Relaxed structures from a DFT study of gaseous InMe2(vinyl); name: dimethyl(vinyl)indium

They can include metastable forms and fragments. An ion may have rearranged or come apart. Learned potentials proposed many of the starting structures.

The neutral form of InMe2(vinyl) (4 C, 9 H and 1 In atoms, singlet), relaxed in ωB97X-D3(BJ):
14
pbc="F F F"
In 0.334 -0.234 -0.096
C 2.327 -0.951 -0.452
H 3.083 -0.17 -0.283
H 2.427 -1.314 -1.487
H 2.552 -1.801 0.213
C -1.384 -1.496 -0.378
H -1.316 -2.387 0.267
H -2.324 -0.974 -0.148
H -1.432 -1.852 -1.42
C -1.296 2.186 0.772
C -0.041 1.766 0.555
H -1.533 3.206 1.106
H -2.162 1.527 0.626
H 0.765 2.493 0.725

The cation of InMe2(vinyl) (4 C, 9 H and 1 In atoms, charge +1, doublet), relaxed in ωB97X-D3(BJ):
14
pbc="F F F"
In 0.547 -0.469 -0.433
C -1.203 1.373 -0.076
H -1.999 0.707 0.277
H -1.281 1.786 -1.086
H -0.624 1.931 0.67
C 0.831 -0.054 -2.461
H -0.119 -0.185 -2.998
H 1.179 0.982 -2.577
H 1.584 -0.743 -2.873
C -0.08 -0.784 2.509
C 0.63 -1.259 1.479
H -0.768 0.064 2.431
H 0.001 -1.237 3.505
H 1.302 -2.112 1.633

The anion of InMe2(vinyl) (4 C, 9 H and 1 In atoms, charge -1, doublet), relaxed in ωB97X-D3(BJ):
14
pbc="F F F"
In 0.071 -0.592 0.818
C -1.373 -1.338 -0.696
H -2.28 -1.749 -0.218
H -1.682 -0.506 -1.357
H -0.932 -2.129 -1.326
C -0.867 0.976 2.083
H -0.133 1.434 2.768
H -1.691 0.566 2.692
H -1.28 1.776 1.44
C 1.915 0.172 -1.641
C 1.752 0.299 -0.312
H 1.19 -0.382 -2.257
H 2.766 0.603 -2.196
H 2.545 0.871 0.203
